Relaxed crystal structures

La5Ru19P12 (P-62m), relaxed in r2SCAN:
{"group": "P-62m", "cell": {"a": 12.625, "c": 4.026}, "sites": [["La", "2c", "1/3", "2/3", 0], ["La", "3g", 0.1832, 0, 0.5], ["Ru", "1a", 0, 0, 0], ["Ru", "3f", 0.5554, 0, 0], ["Ru", "3g", 0.7138, 0, 0.5], ["Ru", "6j", 0.1848, 0.8057, 0], ["Ru", "6k", 0.1237, 0.4919, 0.5], ["P", "3f", 0.3774, 0, 0], ["P", "3f", 0.81, 0, 0], ["P", "6k", 0.1708, 0.6965, 0.5]]}

La5Ru19Sb12 (P-62m), relaxed in r2SCAN:
{"group": "P-62m", "cell": {"a": 13.693, "c": 4.307}, "sites": [["La", "2c", "1/3", "2/3", 0], ["La", "3g", 0.1857, 0, 0.5], ["Ru", "1a", 0, 0, 0], ["Ru", "3f", 0.5675, 0, 0], ["Ru", "3g", 0.718, 0, 0.5], ["Ru", "6j", 0.184, 0.8043, 0], ["Ru", "6k", 0.1215, 0.4806, 0.5], ["Sb", "3f", 0.3769, 0, 0], ["Sb", "3f", 0.8154, 0, 0], ["Sb", "6k", 0.1643, 0.6853, 0.5]]}

La5Ru19As12 (P-62m), relaxed in r2SCAN:
{"group": "P-62m", "cell": {"a": 13.023, "c": 4.115}, "sites": [["La", "2c", "1/3", "2/3", 0], ["La", "3g", 0.1835, 0, 0.5], ["Ru", "1a", 0, 0, 0], ["Ru", "3f", 0.5584, 0, 0], ["Ru", "3g", 0.7145, 0, 0.5], ["Ru", "6j", 0.184, 0.8046, 0], ["Ru", "6k", 0.1219, 0.487, 0.5], ["As", "3f", 0.3751, 0, 0], ["As", "3f", 0.8129, 0, 0], ["As", "6k", 0.1687, 0.6914, 0.5]]}

Zr5Ru19P12 (P-62m), relaxed in r2SCAN:
{"group": "P-62m", "cell": {"a": 12.334, "c": 3.891}, "sites": [["Zr", "2c", "1/3", "2/3", 0], ["Zr", "3g", 0.1897, 0, 0.5], ["Ru", "1a", 0, 0, 0], ["Ru", "3f", 0.5556, 0, 0], ["Ru", "3g", 0.7209, 0, 0.5], ["Ru", "6j", 0.1843, 0.8101, 0], ["Ru", "6k", 0.1281, 0.4942, 0.5], ["P", "3f", 0.3707, 0, 0], ["P", "3f", 0.8194, 0, 0], ["P", "6k", 0.1728, 0.6938, 0.5]]}

Th5Ru19P12 (P-62m), relaxed in r2SCAN:
{"group": "P-62m", "cell": {"a": 12.607, "c": 4}, "sites": [["Th", "2c", "1/3", "2/3", 0], ["Th", "3g", 0.1882, 0, 0.5], ["Ru", "1a", 0, 0, 0], ["Ru", "3f", 0.5561, 0, 0], ["Ru", "3g", 0.7163, 0, 0.5], ["Ru", "6j", 0.184, 0.807, 0], ["Ru", "6k", 0.1257, 0.4936, 0.5], ["P", "3f", 0.377, 0, 0], ["P", "3f", 0.8131, 0, 0], ["P", "6k", 0.1706, 0.696, 0.5]]}

Sc5Ru19P12 (P-62m), relaxed in r2SCAN:
{"group": "P-62m", "cell": {"a": 12.321, "c": 3.908}, "sites": [["Sc", "2c", "1/3", "2/3", 0], ["Sc", "3g", 0.1823, 0, 0.5], ["Ru", "1a", 0, 0, 0], ["Ru", "3f", 0.5558, 0, 0], ["Ru", "3g", 0.7207, 0, 0.5], ["Ru", "6j", 0.1856, 0.8105, 0], ["Ru", "6k", 0.1273, 0.4936, 0.5], ["P", "3f", 0.3722, 0, 0], ["P", "3f", 0.8182, 0, 0], ["P", "6k", 0.1721, 0.694, 0.5]]}

Ca5Ru19P12 (P-62m), relaxed in r2SCAN:
{"group": "P-62m", "cell": {"a": 12.453, "c": 3.978}, "sites": [["Ca", "2c", "1/3", "2/3", 0], ["Ca", "3g", 0.1841, 0, 0.5], ["Ru", "1a", 0, 0, 0], ["Ru", "3f", 0.5565, 0, 0], ["Ru", "3g", 0.7167, 0, 0.5], ["Ru", "6j", 0.1858, 0.8065, 0], ["Ru", "6k", 0.1244, 0.4924, 0.5], ["P", "3f", 0.3767, 0, 0], ["P", "3f", 0.8142, 0, 0], ["P", "6k", 0.1718, 0.6959, 0.5]]}

Na5Ru19P12 (P-62m), relaxed in r2SCAN:
{"group": "P-62m", "cell": {"a": 12.332, "c": 3.973}, "sites": [["Na", "2c", "1/3", "2/3", 0], ["Na", "3g", 0.1894, 0, 0.5], ["Ru", "1a", 0, 0, 0], ["Ru", "3f", 0.5641, 0, 0], ["Ru", "3g", 0.7243, 0, 0.5], ["Ru", "6j", 0.1873, 0.8126, 0], ["Ru", "6k", 0.1245, 0.496, 0.5], ["P", "3f", 0.3842, 0, 0], ["P", "3f", 0.8162, 0, 0], ["P", "6k", 0.1728, 0.7004, 0.5]]}

Sr5Ru19P12 (P-62m), relaxed in r2SCAN:
{"group": "P-62m", "cell": {"a": 12.606, "c": 4.023}, "sites": [["Sr", "2c", "1/3", "2/3", 0], ["Sr", "3g", 0.1842, 0, 0.5], ["Ru", "1a", 0, 0, 0], ["Ru", "3f", 0.5565, 0, 0], ["Ru", "3g", 0.7132, 0, 0.5], ["Ru", "6j", 0.1852, 0.8045, 0], ["Ru", "6k", 0.1229, 0.4917, 0.5], ["P", "3f", 0.3792, 0, 0], ["P", "3f", 0.8105, 0, 0], ["P", "6k", 0.1714, 0.6971, 0.5]]}
